Relaxed structures from a DFT study of the aqueous equilibrium [Ti(OH)4(H2O)2] + C7H5NO4 ⇌ [TiO(C7H3NO4)(H2O)3] + 2 H2O; ligand, in any protonation state: dipicolinate

They can include metastable forms and fragments. Learned potentials proposed many of the starting structures.

A dissolved species (7 C, 9 H, 1 N, 8 O and 1 Ti atoms, singlet), relaxed in B3LYP-D4 in a continuum of water:
26
pbc="F F F"
Ti -1.265 -0.424 -0.458
N 0.678 -0.272 0.525
C 0.759 0.287 1.734
C -0.564 0.844 2.191
O -1.496 0.678 1.315
O -0.697 1.403 3.281
C 1.968 0.346 2.426
C 3.105 -0.192 1.814
C 3.007 -0.754 0.537
C 1.757 -0.77 -0.08
C 1.444 -1.284 -1.462
O 0.202 -1.13 -1.774
O 2.309 -1.778 -2.187
H 2.011 0.808 3.412
H 4.069 -0.163 2.327
H 3.875 -1.167 0.023
O -1.713 -1.878 0.161
O -3.29 0.467 -0.449
O -2.166 -0.651 -2.455
O -0.65 1.648 -1.327
H -3.372 1.021 0.346
H -3.519 1.039 -1.2
H -3.032 -1.089 -2.498
H -1.566 -1.173 -3.014
H -0.787 1.766 -2.28
H -1.068 2.418 -0.911

A dissolved species (7 C, 7 H, 1 N, 7 O and 1 Ti atoms, singlet), relaxed in B3LYP-D4 in a continuum of water:
23
pbc="F F F"
Ti 0.537 -1.737 -0.436
N -0.002 0.193 0.332
C 0.92 1.152 0.343
C 2.207 0.677 -0.289
O 2.124 -0.556 -0.714
O 3.199 1.387 -0.391
C 0.623 2.412 0.86
C -0.671 2.627 1.352
C -1.629 1.605 1.306
C -1.243 0.377 0.772
C -2.084 -0.86 0.564
O -1.413 -1.824 -0.009
O -3.261 -0.927 0.892
H 1.378 3.199 0.87
H -0.939 3.602 1.765
H -2.647 1.757 1.666
O 1.103 -2.433 1.126
O -0.218 -0.646 -2.27
O 0.799 -3.129 -1.57
H 1.151 -2.035 2.01
H 0.439 -0.575 -2.982
H -0.994 -1.066 -2.676
H 0.62 -3.199 -2.521

A dissolved species (7 C, 5 H, 1 N, 6 O and 1 Ti atoms, singlet), relaxed in B3LYP-D4 in a continuum of water:
20
pbc="F F F"
Ti -0.236 1.861 0.726
N 0.013 -0.154 0.002
C -0.413 -1.165 0.761
C -1.018 -0.657 2.046
O -0.969 0.654 2.111
O -1.49 -1.383 2.905
C -0.275 -2.483 0.334
C 0.323 -2.707 -0.914
C 0.76 -1.629 -1.695
C 0.581 -0.344 -1.189
C 0.955 0.973 -1.826
O 0.64 1.984 -1.054
O 1.482 1.065 -2.923
H -0.625 -3.305 0.959
H 0.448 -3.728 -1.279
H 1.226 -1.779 -2.669
O 1.003 2.721 1.692
O -1.706 2.807 0.367
H 1.115 3.675 1.84
H -1.813 3.594 -0.195

A dissolved species (7 C, 9 H, 1 N, 8 O and 1 Ti atoms, singlet), relaxed in B3LYP-D4 in a continuum of water:
26
pbc="F F F"
Ti 1.358 0.237 0.398
N -0.483 0.047 -0.766
C -1.287 1.104 -0.896
C -0.814 2.28 -0.084
O 0.262 2.018 0.578
O -1.421 3.352 -0.067
C -2.436 1.048 -1.684
C -2.733 -0.153 -2.335
C -1.891 -1.258 -2.171
C -0.763 -1.111 -1.364
C 0.243 -2.18 -1.028
O 1.161 -1.756 -0.227
O 0.157 -3.325 -1.476
H -3.078 1.925 -1.775
H -3.623 -0.231 -2.962
H -2.099 -2.215 -2.649
O 2.329 0.734 -0.83
O 2.903 -0.986 1.414
O 2.303 1.497 1.956
O 0.005 -0.458 2.149
H 2.922 -1.029 2.384
H 2.775 -1.902 1.112
H 2.343 1.161 2.867
H 1.774 2.313 2.003
H -0.148 0.178 2.865
H 0.24 -1.291 2.588

A dissolved species with 12 outer waters (7 C, 33 H, 1 N, 20 O and 1 Ti atoms, singlet), relaxed in B3LYP-D4 in a continuum of water:
62
pbc="F F F"
Ti 0.489 -0.327 -0.031
N 2.464 -0.39 0.938
C 2.594 0.032 2.195
C 1.309 0.609 2.717
O 0.367 0.603 1.848
O 1.213 1.052 3.871
C 3.815 -0.039 2.864
C 4.916 -0.554 2.173
C 4.772 -0.96 0.842
C 3.512 -0.857 0.257
C 3.142 -1.174 -1.165
O 1.895 -0.991 -1.402
O 3.977 -1.539 -2.002
H 3.895 0.31 3.894
H 5.888 -0.626 2.666
H 5.614 -1.342 0.264
O -0.018 -1.824 0.49
O -1.435 0.703 0.119
O -0.486 -0.488 -2.01
O 1.271 1.711 -0.729
H -1.84 0.632 1.035
H -2.137 0.348 -0.468
H -1.451 -0.669 -1.973
H -0.11 -1.206 -2.588
H 1.333 1.744 -1.71
H 0.68 2.452 -0.471
O -2.122 3.92 2.573
H -1.794 3.241 3.204
H -1.597 3.782 1.754
O 0.492 -2.371 -3.699
H -0.083 -2.58 -4.451
H 1.287 -1.91 -4.074
O 1.134 1.325 -3.474
H 0.347 0.814 -3.195
H 0.803 2.016 -4.067
O -2.6 -3.675 -2.335
H -1.697 -3.814 -1.969
H -2.813 -2.755 -2.086
O -4.461 2.61 1.955
H -4.68 2.767 1.024
H -3.67 3.18 2.135
O -2.805 0.441 2.393
H -3.51 1.108 2.211
H -2.3 0.824 3.148
O -2.735 -2.076 1.137
H -1.766 -2.094 0.96
H -2.846 -1.28 1.699
O 2.663 -0.887 -4.45
H 2.228 -0.049 -4.182
H 3.206 -1.137 -3.67
O -3.113 -0.991 -1.311
H -4.014 -0.704 -1.523
H -3.145 -1.426 -0.415
O -0.806 3.376 0.129
H -1.2 3.922 -0.569
H -1.215 2.486 0.03
O 0.049 -3.903 -1.382
H 0.05 -3.205 -0.689
H 0.364 -3.439 -2.185
O -1.36 1.832 4.293
H -0.408 1.569 4.214
H -1.555 1.87 5.241

A dissolved species with 12 outer waters (7 C, 33 H, 1 N, 20 O and 1 Ti atoms, singlet), relaxed in B3LYP-D4 in a continuum of water:
62
pbc="F F F"
Ti -0.046 -0.052 0.09
N 1.978 -0.081 0.958
C 2.234 0.629 2.056
C 1.04 1.436 2.484
O 0.034 1.286 1.706
O 1.07 2.164 3.486
C 3.486 0.601 2.667
C 4.483 -0.195 2.092
C 4.205 -0.919 0.928
C 2.924 -0.828 0.388
C 2.426 -1.487 -0.864
O 1.206 -1.204 -1.131
O 3.154 -2.217 -1.555
H 3.669 1.191 3.565
H 5.475 -0.243 2.544
H 4.96 -1.538 0.443
O -0.62 -1.319 1.028
O -1.828 1.161 0
O -1.247 -0.668 -1.638
O 0.838 1.614 -1.114
H -1.858 1.977 0.56
H -2.039 1.469 -0.921
H -1.721 -1.497 -1.394
H -0.773 -0.881 -2.479
H 0.63 1.603 -2.078
H 0.612 2.524 -0.788
O -2.766 0.777 4.513
H -2.892 0.291 3.659
H -3.652 0.84 4.901
O -2.271 2.246 -2.453
H -1.492 1.99 -2.998
H -3.037 1.892 -2.928
O -1.488 3.162 3.958
H -1.982 2.338 4.189
H -0.557 2.856 3.843
O -3.055 -0.555 2.132
H -2.184 -0.936 1.877
H -3.177 0.13 1.453
O -2.016 3.521 1.351
H -1.873 3.438 2.337
H -2.829 4.034 1.232
O 1.007 -3.655 1.159
H 0.487 -2.825 1.182
H 0.773 -4.043 0.288
O 1.494 -3.336 -3.395
H 1.963 -3.86 -4.062
H 2.192 -2.954 -2.801
O 0.086 1.479 -3.733
H 0.123 0.525 -3.981
H 0.533 1.967 -4.44
O -2.116 -3.015 -0.545
H -3.017 -3.244 -0.271
H -1.694 -2.582 0.231
O 0.247 4.061 -0.114
H 0.043 4.731 -0.782
H -0.584 3.954 0.409
O 0.051 -4.642 -1.33
H 0.501 -4.21 -2.087
H -0.771 -4.129 -1.182
O -0.096 -1.233 -4.052
H 0.513 -2.002 -3.901
H -0.755 -1.537 -4.694

A dissolved species with 12 outer waters (7 C, 31 H, 1 N, 19 O and 1 Ti atoms, singlet), relaxed in B3LYP-D4 in a continuum of water:
59
pbc="F F F"
Ti -0.83 -0.345 0.715
N -1.698 1.58 1.102
C -0.911 2.651 1.138
C 0.524 2.293 0.854
O 0.683 1.022 0.6
O 1.425 3.125 0.86
C -1.443 3.914 1.391
C -2.826 4.011 1.597
C -3.634 2.868 1.545
C -3.014 1.646 1.289
C -3.653 0.285 1.169
O -2.791 -0.656 0.919
O -4.862 0.111 1.297
H -0.797 4.791 1.42
H -3.277 4.985 1.795
H -4.712 2.921 1.696
O -0.398 -0.774 2.374
O -1.35 0.36 -1.309
O -0.162 -1.807 -0.204
H 0.372 -0.635 3.007
H -1.027 1.245 -1.629
H -1.094 -0.284 -2.01
H -0.162 -1.806 -1.199
O 1.726 -0.355 3.862
H 1.985 -1.118 4.4
H 2.349 -0.349 3.091
O -5.762 -2.537 1.003
H -5.46 -1.608 1.106
H -6.724 -2.495 1.11
O -0.253 2.637 -2.229
H 0.63 2.2 -2.292
H -0.507 2.836 -3.142
O -0.369 -1.641 -2.888
H 0.556 -1.558 -3.227
H -0.688 -2.558 -3.072
O 3.754 2.782 -0.738
H 4.379 2.176 -0.274
H 3.032 2.937 -0.093
O 2.342 -2.706 0.454
H 2.258 -3.385 1.14
H 1.413 -2.446 0.236
O 2.218 -1.097 -3.607
H 2.851 -1.73 -3.238
H 2.266 -0.306 -3.013
O -1.393 -4.181 -3.009
H -1.387 -4.325 -2.031
H -0.804 -4.862 -3.368
O 5.328 0.888 0.518
H 5.852 1.197 1.273
H 4.549 0.422 0.916
O -1.392 -4.294 -0.242
H -0.941 -3.431 -0.091
H -0.792 -4.958 0.13
O 2.021 1.083 -1.982
H 1.6 0.779 -1.156
H 2.748 1.675 -1.659
O 3.052 -0.267 1.473
H 2.321 0.269 1.099
H 2.88 -1.177 1.12

A dissolved species with 12 outer waters (7 C, 31 H, 1 N, 19 O and 1 Ti atoms, singlet), relaxed in B3LYP-D4 in a continuum of water:
59
pbc="F F F"
Ti 0.205 -0.487 0.39
N -0.786 1.082 1.488
C -0.118 2.201 1.748
C 1.26 2.166 1.139
O 1.467 1.102 0.422
O 2.093 3.053 1.322
C -0.71 3.221 2.492
C -2.025 3.026 2.935
C -2.712 1.842 2.63
C -2.034 0.875 1.89
C -2.534 -0.466 1.413
O -1.615 -1.144 0.778
O -3.683 -0.857 1.584
H -0.162 4.137 2.713
H -2.522 3.804 3.517
H -3.739 1.676 2.956
O 1.044 -1.182 1.834
O -0.705 0.668 -1.234
O 0.824 -1.616 -0.912
H 2.04 -1.104 1.926
H -0.058 0.89 -1.948
H -1.414 0.136 -1.689
H 0.561 -1.633 -1.866
O 3.349 0.91 -1.649
H 3.59 -0.033 -1.526
H 2.811 1.1 -0.851
O 1.147 0.997 -3.227
H 2.017 0.99 -2.744
H 1.173 1.753 -3.833
O -4.43 0.077 -4.045
H -4.481 1.044 -4.008
H -5.15 -0.243 -3.444
O -2.399 -0.956 -2.529
H -1.658 -1.306 -3.069
H -3.048 -0.549 -3.154
O -4.235 -2.274 -0.9
H -3.497 -1.895 -1.431
H -4.11 -1.902 -0.005
O 3.705 -0.979 1.802
H 3.989 -0.032 1.753
H 3.778 -1.313 0.876
O 3.555 -1.774 -0.837
H 2.571 -1.86 -0.896
H 3.924 -2.586 -1.215
O 4.548 1.653 1.607
H 5.064 1.7 0.787
H 3.761 2.214 1.434
O 5.164 -2.452 3.623
H 6.098 -2.348 3.389
H 4.678 -1.916 2.952
O 0.127 -1.506 -3.554
H 0.541 -0.616 -3.656
H 0.567 -2.09 -4.189
O -6.237 -1.032 -2.294
H -5.574 -1.482 -1.71
H -6.684 -0.39 -1.722
O -0.059 -0.491 4.31
H 0.385 -1.038 4.974
H 0.343 -0.762 3.456
